Relaxed structures: amorphous SiO2/HfO2 with an oxide layer of 75% La and 25% Ta

Each slab has the added oxide between SiO2 below and HfO2 above. Learned potentials melted, quenched and relaxed it. DFT then relaxed only its middle, for up to 12 steps.

A slab (Hf24La6O110Si24Ta2), relaxed in r2SCAN:
166
Lattice="10.5 0 0 0 10.5 0 0 0 30" pbc="T T F"
O 9.397 2.346 5.481
O 0.727 4.237 5.514
O 8.346 4.826 5.488
Si 9.644 3.925 5.883
O 1.41 1.772 5.951
O 10.32 10.194 5.972
O 6.551 6.678 6.094
O 3.377 3.662 6.158
Si 10.37 1.303 6.267
Si 1.814 3.294 6.361
O 2.364 9.515 6.476
Si 7.235 5.285 6.604
O 6.019 4.172 6.749
O 4.699 8.564 6.7
Si 0.819 9.331 6.926
O 4.219 6.012 7.019
Si 4.443 4.417 7.142
Si 5.361 7.169 7.086
O 0.429 7.787 7.255
O 9.6 4.135 7.47
Si 3.451 9.07 7.604
O 9.992 1.498 7.848
O 1.483 3.366 7.959
O 7.773 5.666 8.114
O 2.749 7.837 8.442
O 0.869 9.965 8.427
Si 0.24 4.218 8.588
Si 1.226 7.245 8.603
O 5.928 7.349 8.614
O 4.053 10.207 8.607
O 4.112 3.984 8.667
O 0.948 5.666 8.7
Si 10.428 0.563 9.102
Si 7.316 6.776 9.198
O 6.542 10.097 9.279
O 8.295 8.031 9.411
O 9.081 10.463 9.676
Si 5.046 10.143 9.884
Si 7.858 9.512 10.023
O 10.327 3.783 10.098
O 0.819 7.84 10.063
Si 4.224 4.192 10.224
O 0.629 1.355 10.302
O 5.73 3.698 10.693
O 7.177 6.088 10.689
O 4.803 0.977 10.798
O 4.501 5.728 10.783
O 4.78 8.851 10.83
O 2.936 3.634 11.012
Si 10.433 2.544 11.157
Si 5.971 5.209 11.32
Si 1.121 8.081 11.631
O 7.603 9.396 11.583
O 8.935 2.26 11.7
O 2.697 8.056 12.101
O 0.375 9.393 12.223
Si 4.911 1.068 12.418
O 1.016 2.663 12.426
O 0.386 6.846 12.43
Si 4.238 8.63 12.358
Si 2.588 3.228 12.539
O 6.439 1.474 12.844
O 6.072 4.99 12.889
O 3.73 2.112 12.992
La 8.69 8.032 12.962
O 4.351 10.158 13.009
Si 8.04 1.878 13.051
O 5.05 7.673 13.354
O 7.963 3.339 13.822
O 2.581 4.281 13.753
O 8.96 0.842 13.859
Si 7.192 4.741 14.027
O 8.116 6.027 14.069
La 0.604 0.097 14.217
La 1.53 6.494 14.348
O 2.413 8.761 14.657
O 10.17 8.224 14.848
O 7.716 8.88 15.149
O 6.232 4.768 15.398
La 6.039 7.455 15.489
La 2.954 3.025 15.954
O 0.624 1.954 16.119
O 0.958 4.66 16.177
O 2.866 0.454 16.334
Ta 9.152 8.617 16.425
O 5.185 2.652 16.525
O 7.95 3.256 16.526
Ta 2.588 8.994 16.472
O 0.61 9.711 16.601
Hf 9.883 3.424 16.714
Si 6.399 3.7 16.682
O 8.115 6.931 16.724
O 1.629 7.253 16.653
O 4.349 8.441 16.849
O 8.787 10.345 17.142
O 3.304 4.863 17.553
Hf 1.008 0.746 17.911
Hf 1.469 5.711 17.936
O 6.283 4.65 18.035
La 4.679 0.648 18.24
O 9.883 4.929 18.201
O 2.558 2.152 18.353
O 9.934 2.303 18.404
O 9.679 7.771 18.353
O 6.6 9.881 18.459
O 6.669 2.014 18.635
O 2.38 9.743 18.596
Hf 8.205 6.243 18.664
O 6.316 7.123 18.667
Hf 4.636 5.961 18.843
Hf 8.191 0.639 18.911
O 2.867 6.931 18.883
O 10.296 10.441 19.334
O 1.353 4.589 19.748
O 8.109 4.595 19.998
Hf 2.844 3.175 20.095
Hf 6.448 3.338 20.064
Hf 9.968 3.518 20.081
O 4.614 4.502 20.111
Hf 2.967 8.498 20.117
Hf 6.343 8.69 20.066
O 4.606 9.721 20.133
Hf 9.83 8.702 20.163
O 8.072 9.826 20.444
O 4.612 2.061 20.489
O 8.222 7.287 20.481
O 8.286 2.125 20.571
O 1.102 2.196 20.627
O 4.665 7.246 20.585
O 1.084 7.763 20.613
O 2.896 3.282 22.215
O 6.396 3.284 22.216
O 9.89 3.286 22.218
O 2.895 8.534 22.228
O 6.397 8.536 22.229
O 9.888 8.537 22.23
O 2.897 0.755 22.413
O 6.398 0.756 22.416
O 9.897 0.758 22.416
O 2.898 6.009 22.419
O 6.399 6.009 22.421
O 9.898 6.011 22.423
Hf 1.147 1.871 22.699
Hf 4.649 1.87 22.699
Hf 8.147 1.874 22.701
Hf 1.148 7.123 22.713
Hf 4.65 7.122 22.712
Hf 8.147 7.127 22.716
Hf 2.898 4.533 23.802
Hf 6.399 4.533 23.804
Hf 9.898 4.535 23.805
Hf 2.897 9.789 23.808
Hf 6.398 9.788 23.811
Hf 9.896 9.79 23.811
O 1.149 0.436 24.23
O 4.646 0.436 24.231
O 8.148 0.437 24.233
O 1.147 3.241 24.17
O 4.647 3.24 24.171
O 8.146 3.241 24.176
O 1.151 5.681 24.236
O 4.648 5.68 24.234
O 8.149 5.682 24.237
O 1.145 8.494 24.183
O 4.646 8.493 24.184
O 8.145 8.494 24.191

A slab (Hf24La6O110Si24Ta2), relaxed in r2SCAN:
166
Lattice="10.5 0 0 0 10.5 0 0 0 30" pbc="T T F"
O 9.19 0.723 5.407
O 6.332 1.3 5.386
O 3.861 0.31 5.55
O 1.359 10.039 5.633
O 3.289 8.157 5.813
O 3.444 5.372 5.966
Si 7.74 1.018 6.161
Si 4.929 1.329 6.24
Si 2.856 9.693 6.196
Si 10.483 0.13 6.278
O 4.402 2.863 6.32
Si 3.821 6.833 6.592
O 5.456 6.79 6.61
Si 3.469 4.04 6.915
O 7.414 4.981 6.879
O 7.447 10.14 6.942
O 1.947 3.514 6.965
O 8.003 7.577 6.976
O 0.426 1.409 7.148
O 7.867 2.301 7.147
O 9.841 3.925 7.114
O 9.927 9.384 7.152
Si 6.879 6.454 7.304
Si 0.567 2.962 7.54
Si 8.284 3.799 7.575
Si 8.409 9.022 7.58
O 5.157 0.792 7.774
O 3.045 9.826 7.826
O 3.082 6.84 8.071
O 3.98 4.497 8.421
O 5.314 8.679 8.594
Si 4.472 10.071 8.599
O 6.716 6.516 8.923
O 0.556 2.949 9.158
O 8.104 3.951 9.167
O 8.279 9.181 9.172
Si 3.435 5.809 9.285
Si 5.742 7.547 9.699
O 4.333 10.475 10.139
O 4.511 6.628 10.214
O 2.247 5.431 10.312
O 2.499 1.795 10.532
Si 0.998 2.386 10.588
Si 7.76 3.854 10.737
Si 8.102 8.806 10.718
O 6.551 8.296 10.896
O 0.023 1.187 11.094
O 6.246 4.131 11.139
O 8.153 2.322 11.208
O 9.107 7.639 11.162
Si 3.466 0.733 11.279
O 8.751 4.947 11.414
O 8.291 10.21 11.55
O 0.929 3.597 11.649
Si 9.089 1.157 11.815
Si 1.617 5.072 11.794
O 2.64 10.041 12.014
Si 9.318 6.293 12.067
O 4.509 1.51 12.244
O 0.426 6.097 12.237
La 4.96 3.808 12.923
O 2.731 4.979 12.952
La 6.331 0.273 13.317
O 9.069 1.265 13.431
O 8.514 6.534 13.449
O 0.332 9.721 13.466
Si 1.931 9.93 13.481
O 6.743 8.579 13.723
O 6.867 2.744 13.919
O 2.287 0.895 14.13
O 2.692 8.744 14.337
Si 7.679 7.529 14.441
O 3.643 3.039 14.881
O 4.793 0.652 15.129
Ta 8.387 2.584 15.061
O 9.241 4.19 15.09
Hf 9.621 10.112 15.062
Si 3.38 1.469 15.189
O 7.696 0.409 15.307
O 8.873 8.233 15.318
La 2.14 4.785 15.43
O 6.906 6.517 15.5
O 10.106 1.555 15.812
O 4.031 6.154 15.776
O 1.262 6.951 15.762
Si 2.067 8.365 15.817
O 0.986 9.595 15.991
O 2.727 1.306 16.665
O 7.351 2.745 16.664
La 9.574 6.173 16.678
Ta 5.429 6.725 16.793
La 6.134 0.548 17.012
O 3.118 8.531 17.056
O 6.228 8.527 17.117
Hf 0.865 0.783 17.222
O 0.584 4.477 17.286
O 9.591 10.074 17.459
O 5.887 5.16 17.694
Hf 7.026 3.62 18.525
O 8.705 4.957 18.523
O 5.437 2.278 18.707
O 0.644 7.407 18.661
O 1.037 2.055 18.777
O 4.758 7.268 18.755
O 8.319 7.526 18.765
O 1.42 9.961 18.822
O 8.679 2.482 18.969
Hf 0.002 3.81 19.099
Hf 3.216 8.872 19.094
Hf 9.886 8.98 19.098
O 5.023 9.991 19.121
Hf 6.546 8.531 19.165
O 7.732 10.103 19.482
O 1.998 4.871 19.7
O 6.728 4.788 20.257
La 4.46 5.447 20.28
Hf 4.745 1.248 20.372
Hf 8.304 6.125 20.368
Hf 1.111 6.47 20.393
Hf 1.4 0.961 20.457
Hf 8.514 1.2 20.479
O 10.128 10.389 20.546
O 10.059 5.114 20.626
O 3.129 10.358 20.57
O 2.916 7.53 20.674
O 3.171 2.388 20.863
O 6.665 7.501 20.873
O 9.91 7.668 20.922
O 6.622 1.965 20.952
O 10.246 2.387 20.954
O 1.345 1.128 22.547
O 4.842 1.129 22.548
O 8.344 1.128 22.548
O 1.346 6.379 22.551
O 4.843 6.378 22.552
O 8.341 6.38 22.552
O 1.343 3.65 22.739
O 4.843 3.651 22.744
O 8.344 3.651 22.742
O 1.343 8.9 22.742
O 4.846 8.903 22.741
O 8.342 8.9 22.745
Hf 3.092 2.533 23.032
Hf 6.593 2.533 23.032
Hf 10.093 2.532 23.032
Hf 3.094 7.783 23.035
Hf 6.592 7.781 23.038
Hf 10.093 7.782 23.036
Hf 1.344 5.116 24.13
Hf 4.843 5.117 24.133
Hf 8.343 5.116 24.131
Hf 1.344 10.367 24.128
Hf 4.845 10.367 24.13
Hf 8.344 10.366 24.131
O 3.092 1.156 24.505
O 6.594 1.151 24.5
O 10.093 1.152 24.501
O 3.093 6.407 24.508
O 6.59 6.402 24.507
O 10.094 6.403 24.505
O 3.091 3.965 24.559
O 6.594 3.961 24.561
O 10.094 3.963 24.559
O 3.095 9.217 24.558
O 6.593 9.211 24.566
O 10.094 9.213 24.563

A slab (Hf24La6O110Si24Ta2), relaxed in r2SCAN:
166
Lattice="10.5 0 0 0 10.5 0 0 0 30" pbc="T T F"
O 3.067 4.83 5.428
O 5.625 4.54 5.548
O 4.667 7.1 5.497
O 2.52 8.545 5.624
O 5.421 1.825 5.809
O 1.335 2.779 5.838
Si 4.436 5.567 5.942
O 4.965 9.688 5.941
O 0.708 10.421 5.881
O 0.04 7.7 5.958
O 9.241 5.176 6.069
Si 4.02 8.399 6.233
O 3.071 0.876 6.329
O 7.597 3.036 6.307
Si 1.106 8.886 6.341
Si 1.522 1.25 6.444
Si 5.995 3.208 6.413
Si 2.011 4.146 6.47
Si 4.64 0.647 6.575
Si 10.241 6.297 6.736
O 1.077 5.396 6.924
Si 8.636 4.002 7.038
O 4.352 5.691 7.563
O 9.753 3.099 7.779
O 2.792 3.655 7.823
O 5.402 3.393 7.937
O 3.855 8.33 7.862
O 1.115 1.322 7.989
O 1.316 8.785 7.968
O 5.012 0.699 8.159
O 7.817 4.798 8.194
O 9.558 6.74 8.155
Si 4.153 4.334 8.422
Si 10.461 2.067 8.797
Si 2.661 8.774 8.885
Si 8.626 5.834 9.124
O 2.941 10.257 9.434
O 9.509 0.956 9.488
Si 4.38 0.448 9.622
O 0.752 2.847 9.975
O 4.209 4.726 9.99
O 9.593 4.948 10.06
O 7.688 6.75 10.082
O 2.351 7.838 10.174
O 4.118 1.879 10.319
O 0.316 9.376 10.661
O 5.173 10.001 10.71
Si 9.837 0.137 10.851
Si 1.198 8.144 11.314
O 8.459 10.082 11.409
O 0.377 6.707 11.532
Si 0.806 2.707 11.564
Si 4.536 5.003 11.583
Si 9.984 5.366 11.569
Si 7.37 6.553 11.674
O 5.961 5.791 11.839
O 10.458 1.306 11.908
Si 3.853 2.209 11.883
O 2.278 2.481 12.156
O 4.741 3.498 12.243
O 0.213 4.07 12.223
O 8.574 5.661 12.32
O 3.41 5.752 12.389
Si 5.057 9.978 12.353
O 7.33 7.96 12.497
O 4.266 0.904 12.761
O 1.64 8.537 12.778
Si 7.857 9.501 12.8
O 6.513 10.405 13.008
O 4.576 8.764 13.249
O 8.874 9.674 14.015
La 2.287 6.767 14.086
La 0.226 0.752 14.489
O 2.471 0.146 14.774
O 0.673 2.957 14.98
La 5.801 7.168 14.968
O 8.146 6.692 15.17
La 4.857 0.334 15.357
O 6.346 9.272 15.71
O 1.362 5.682 15.938
O 4.245 5.735 15.864
O 3.081 8.265 15.898
O 0.6 9.262 15.949
Si 2.162 9.612 16.003
O 6.665 4.599 16.294
La 8.617 9.082 16.418
O 9.554 0.947 16.546
O 2.916 3.483 16.489
Ta 1.01 3.898 16.49
O 5.739 1.993 16.738
Ta 8.188 5.631 16.701
O 9.573 4.33 16.786
Hf 4.803 3.932 16.869
O 2.789 0.003 17.211
O 6.729 7.069 17.349
O 9.434 7.104 17.446
La 2.817 6.651 17.747
O 1.023 2.597 18.135
Hf 9.687 1.53 18.395
O 7.941 0.029 18.588
O 7.945 2.654 18.564
O 1.037 5.134 18.645
O 4.696 5.106 18.568
Hf 6.214 1.545 18.728
O 4.321 2.636 18.65
O 4.677 0.131 18.845
O 0.785 0.234 18.928
Hf 2.73 1.135 18.868
O 8.03 5.465 18.91
Hf 10.111 6.547 19.189
Hf 6.106 6.579 19.157
O 4.34 7.703 19.217
O 1.288 7.773 19.239
O 9.815 2.824 20.208
Hf 8.035 3.893 20.244
O 9.496 8.177 20.207
O 6.21 2.823 20.337
Hf 1.065 3.875 20.272
Hf 4.375 3.907 20.325
O 6.547 8.163 20.282
Hf 4.713 9.309 20.308
Hf 0.794 9.355 20.327
O 2.616 2.578 20.43
Hf 8.018 9.552 20.37
O 2.765 10.226 20.589
O 6.289 0.144 20.811
O 2.781 5.155 20.793
O 6.161 5.295 20.793
O 9.827 5.293 20.808
O 9.686 0.122 20.87
O 1 4.1 22.447
O 4.497 4.098 22.448
O 7.997 4.099 22.446
O 0.999 9.35 22.445
O 4.497 9.348 22.446
O 7.999 9.349 22.444
O 1 1.377 22.64
O 4.5 1.376 22.641
O 7.998 1.375 22.639
O 1 6.626 22.64
O 4.499 6.624 22.643
O 8 6.625 22.639
Hf 2.749 0.263 22.93
Hf 6.248 0.263 22.929
Hf 9.749 0.263 22.928
Hf 2.748 5.512 22.932
Hf 6.249 5.512 22.931
Hf 9.75 5.512 22.931
Hf 1 2.848 24.029
Hf 4.499 2.847 24.031
Hf 7.999 2.848 24.03
Hf 0.999 8.099 24.03
Hf 4.5 8.098 24.031
Hf 8 8.098 24.027
O 2.746 4.143 24.407
O 6.249 4.144 24.406
O 9.749 4.141 24.403
O 2.747 9.393 24.404
O 6.25 9.393 24.403
O 9.747 9.392 24.401
O 2.75 1.701 24.454
O 6.249 1.702 24.454
O 9.748 1.701 24.453
O 2.749 6.951 24.456
O 6.251 6.953 24.453
O 9.749 6.951 24.455

A slab (Hf24La6O110Si24Ta2), relaxed in r2SCAN:
166
Lattice="10.5 0 0 0 10.5 0 0 0 30" pbc="T T F"
O 4.816 9.271 5.423
O 5.303 1.534 5.549
O 2.946 6.941 5.646
O 7.318 10.379 5.634
O 1.127 8.597 5.737
O 5.71 4.229 5.85
Si 5.718 0.02 5.997
O 1.994 0.681 6.066
O 5.503 6.865 6.131
Si 4.252 7.87 6.139
O 0.053 6.23 6.213
O 7.854 5.862 6.349
Si 1.434 7.113 6.332
O 9.991 10.393 6.34
Si 5.011 2.874 6.431
O 3.381 3.003 6.397
O 0.699 2.908 6.506
Si 8.499 0.38 6.646
O 8.59 2.023 6.624
Si 6.28 5.552 6.637
Si 1.025 9.971 6.565
Si 2.096 2.129 6.822
Si 9.253 5.872 7.181
Si 9.8 2.844 7.354
O 5.594 0.103 7.62
O 3.852 8.416 7.606
O 9.397 4.352 7.72
O 5.571 2.79 7.976
O 1.685 7.072 7.951
O 1.512 9.627 8.095
O 8.112 10.235 8.089
O 6.005 5.307 8.238
O 2.183 1.842 8.427
O 9.069 6.907 8.445
Si 2.499 8.381 8.487
O 10.091 1.973 8.69
Si 6.66 10.375 8.802
Si 5.738 3.947 9.115
Si 0.998 1.757 9.52
O 5.654 9.056 9.494
Si 8.937 7.534 9.936
O 7.19 3.927 9.998
O 3.01 8.575 9.988
O 4.441 4.108 10.057
O 6.911 0.658 10.191
O 10.364 8.322 10.17
O 1.201 0.325 10.282
O 7.907 8.709 10.379
Si 4.592 8.335 10.509
O 1.324 2.803 10.678
O 4.551 6.674 10.669
O 8.399 6.292 10.802
Si 0.132 9.755 10.91
O 9.342 0.212 11.026
Si 8.216 4.703 11.09
Si 3.906 5.239 11.143
O 9.83 4.289 11.231
O 2.259 5.138 11.22
Si 7.827 10.16 11.151
Si 0.957 4.084 11.625
O 4.571 9.019 11.965
O 0.775 9.41 12.314
La 2.991 0.196 12.447
O 7.371 4.56 12.47
O 4.628 4.827 12.573
O 7.393 10.08 12.655
O 1.181 3.752 13.157
Si 6.088 4.946 13.412
O 2.541 9.279 14.031
O 6.227 6.378 14.098
Hf 0.613 8.725 14.239
O 5.372 0.275 14.29
O 3.146 1.582 14.38
O 0.15 6.794 14.447
La 4.669 8.246 14.472
O 6.014 3.805 14.587
Hf 7.607 10.356 14.62
O 9.577 9.872 14.682
La 2.643 3.906 14.885
O 3.233 6.234 15.047
Si 4.265 0.846 15.355
O 6.889 8.848 15.509
O 7.572 1.598 15.716
Si 0.235 6.76 16.097
O 1.117 8.181 16.235
O 3.797 10.082 16.237
O 4.842 2.02 16.348
Ta 6.537 2.996 16.273
La 7.104 6.672 16.502
O 9.306 6.9 16.746
O 7.851 4.295 16.803
O 1.207 5.604 16.771
O 4.835 7.565 16.829
O 1.801 3.127 17.011
O 4.657 4.754 16.983
Hf 3.312 6.362 16.997
La 1.281 9.713 18.015
La 4.912 9.457 18.321
O 6.471 2.955 18.383
Ta 1.088 4.061 18.389
O 9.963 2.977 18.503
O 2.728 7.769 18.6
O 7.073 8.118 18.58
O 3.061 0.424 18.724
O 9.835 0.379 18.693
O 6.826 0.267 18.815
O 6.603 5.54 18.841
Hf 8.318 4.232 18.922
Hf 4.948 4.346 18.947
O 2.942 5.138 18.86
O 10.078 5.371 18.884
O 10.234 8.35 19.185
Hf 8.438 9.474 19.322
O 1.556 2.941 19.909
O 4.636 2.768 20.104
Hf 6.477 1.596 20.218
Hf 10.048 1.655 20.195
Hf 3.043 1.467 20.344
O 8.21 2.817 20.338
Hf 3.166 6.743 20.291
Hf 6.598 7.015 20.312
O 4.833 7.983 20.257
Hf 9.95 6.796 20.352
O 4.8 5.504 20.717
O 8.287 5.546 20.716
O 4.835 0.377 20.807
O 8.377 0.368 20.834
O 1.224 0.466 20.785
O 1.302 6.062 20.827
O 8.265 8.114 20.814
O 3.051 1.567 22.438
O 6.546 1.563 22.439
O 10.051 1.562 22.444
O 3.053 6.817 22.446
O 6.548 6.813 22.448
O 10.048 6.813 22.448
O 3.045 4.29 22.64
O 6.547 4.289 22.64
O 10.051 4.286 22.639
O 3.047 9.541 22.643
O 6.549 9.536 22.638
O 10.048 9.537 22.635
Hf 1.297 0.153 22.925
Hf 4.799 0.151 22.926
Hf 8.298 0.152 22.925
Hf 1.298 5.401 22.933
Hf 4.797 5.403 22.933
Hf 8.3 5.403 22.931
Hf 3.047 2.814 24.025
Hf 6.546 2.815 24.023
Hf 10.048 2.816 24.026
Hf 3.048 8.067 24.03
Hf 6.549 8.065 24.03
Hf 10.048 8.069 24.027
O 1.306 1.521 24.398
O 4.8 1.521 24.398
O 8.291 1.524 24.395
O 1.304 6.773 24.402
O 4.798 6.77 24.408
O 8.3 6.773 24.404
O 1.296 3.961 24.458
O 4.794 3.961 24.454
O 8.3 3.963 24.451
O 1.294 9.214 24.452
O 4.799 9.21 24.451
O 8.299 9.214 24.451

A slab (Hf24La6O110Si24Ta2), relaxed in r2SCAN:
166
Lattice="10.5 0 0 0 10.5 0 0 0 29" pbc="T T F"
O 3.835 1.949 5.037
O 5.42 7.312 5.036
O 4.566 9.791 5.119
O 7.179 9.641 5.197
O 4.214 4.76 5.284
O 2.009 0.063 5.47
O 0.617 8.298 5.527
O 9.753 10.49 5.529
O 2.869 7.014 5.575
Si 5.799 8.831 5.602
Si 3.579 0.453 5.68
O 0.619 5.64 5.663
Si 4.319 6.324 5.779
O 7.817 1.751 5.886
Si 3.627 3.347 5.883
Si 8.202 0.136 6.009
Si 0.658 9.84 6.025
O 2.006 3.444 6.06
Si 1.352 7.005 6.123
O 9.778 3.491 6.171
Si 0.667 4.243 6.493
Si 8.435 2.931 6.871
O 5.976 8.555 7.195
O 3.978 0.544 7.258
O 4.425 3.103 7.278
O 7.401 4.099 7.394
O 4.625 6.351 7.382
O 0.725 9.852 7.634
O 8.092 10.269 7.604
O 1.272 7.04 7.757
Si 4.677 1.736 8.117
O 0.771 4.534 8.091
O 8.822 2.155 8.238
Si 5.634 7.336 8.208
O 6.238 1.427 8.441
Si 7.83 5.085 8.642
Si 7.788 0.97 8.652
O 6.863 6.361 8.658
O 9.303 5.652 8.851
Si 0.452 6.065 8.873
Si 0.804 9.01 9.064
O 2.439 8.981 9.28
O 4.921 7.956 9.542
O 4.016 1.796 9.614
O 0.058 7.658 9.574
O 7.402 4.115 9.873
O 7.962 0.516 10.179
O 1.524 5.666 10.157
O 0.218 10.08 10.184
Si 3.633 8.631 10.264
Si 3.554 1.065 10.965
O 4.063 10.01 11.042
O 1.964 1.227 11.14
Si 2.365 6.116 11.42
O 3.086 7.591 11.419
Si 0.598 0.438 11.471
Si 7.459 4.02 11.451
Si 8.329 1.161 11.592
O 9.911 1.594 11.686
O 7.507 2.496 11.927
O 3.587 5.128 11.891
O 6.112 4.648 12.075
O 8.688 4.825 12.115
O 4.123 1.797 12.329
O 7.901 0.134 12.731
O 1.324 6.024 12.713
Si 4.803 4.985 12.947
O 0.652 10.191 12.893
La 7.695 6.739 13.252
La 10.384 3.876 13.466
Si 3.492 2.41 13.69
O 6.341 8.746 13.714
O 1.918 2.737 13.805
O 9.443 7.853 13.784
O 5.366 6.188 13.867
O 4.39 3.78 14.017
Si 1.657 6.463 14.255
O 1.788 8.065 14.45
Ta 7.14 10.342 14.469
Hf 0.092 9.236 14.569
O 3.093 5.914 14.678
O 6.745 1.682 14.841
La 4.329 8.237 14.763
O 3.646 1.469 15.01
O 8.463 5.282 15.131
O 0.572 5.622 15.08
O 8.742 10.148 15.335
O 10.244 2.745 15.484
O 5.603 10.07 15.781
O 0.888 0.111 15.907
Hf 1.563 1.922 15.976
Hf 4.108 4.932 16.145
Hf 5.237 1.439 16.427
Hf 9.725 6.198 16.448
O 10.084 8.078 16.413
La 8.022 3.241 16.473
O 2.531 3.778 16.521
O 5.647 3.837 16.562
O 4.431 6.92 16.65
O 6.782 1.561 17.626
O 3.694 1.322 17.653
La 9.301 9.937 17.731
O 0.593 5.579 17.927
O 1.114 2.2 17.997
O 8.513 5.266 17.96
O 7.529 8.725 18.098
O 2.242 8.611 18.19
O 3.647 5.145 18.328
Hf 1.857 4.079 18.49
Hf 3.583 7.169 18.512
O 9.086 1.758 18.8
O 5.239 7.336 19.486
Hf 3.914 1.322 19.597
La 6.106 4.998 19.625
Hf 9.569 5.636 19.616
O 10.395 7.518 19.607
O 0.252 10.308 19.619
O 5.486 10.479 19.642
Hf 7.14 1.638 19.655
O 5.36 2.749 19.653
Hf 0.274 1.855 19.844
O 0.145 3.904 19.827
Ta 1.316 8.714 19.846
Hf 6.614 8.792 19.751
O 2.592 2.954 20.076
O 7.833 3.505 20.276
O 7.896 6.733 20.27
O 2.553 7.106 20.258
O 2.701 10.335 20.315
O 7.936 10.342 20.287
O 1.343 1.628 21.899
O 6.589 1.643 21.898
O 1.347 5.131 21.9
O 6.592 5.133 21.898
O 1.34 8.636 21.893
O 6.59 8.631 21.891
O 3.867 1.637 22.097
O 9.117 1.637 22.092
O 3.87 5.135 22.093
O 9.122 5.131 22.087
O 3.867 8.636 22.086
O 9.114 8.633 22.097
Hf 2.754 3.386 22.385
Hf 8.001 3.386 22.383
Hf 2.754 6.886 22.377
Hf 8.003 6.88 22.379
Hf 2.752 10.385 22.38
Hf 8.005 10.385 22.379
Hf 0.088 1.632 23.481
Hf 5.338 1.637 23.483
Hf 0.087 5.131 23.48
Hf 5.339 5.136 23.483
Hf 0.09 8.632 23.479
Hf 5.338 8.635 23.474
O 1.382 6.888 23.847
O 6.63 10.387 23.846
O 1.381 3.381 23.855
O 4.19 3.389 23.914
O 6.632 3.388 23.857
O 9.44 3.386 23.909
O 4.191 6.889 23.904
O 6.632 6.886 23.85
O 9.441 6.878 23.907
O 1.381 10.38 23.853
O 4.191 10.384 23.905
O 9.441 10.386 23.907
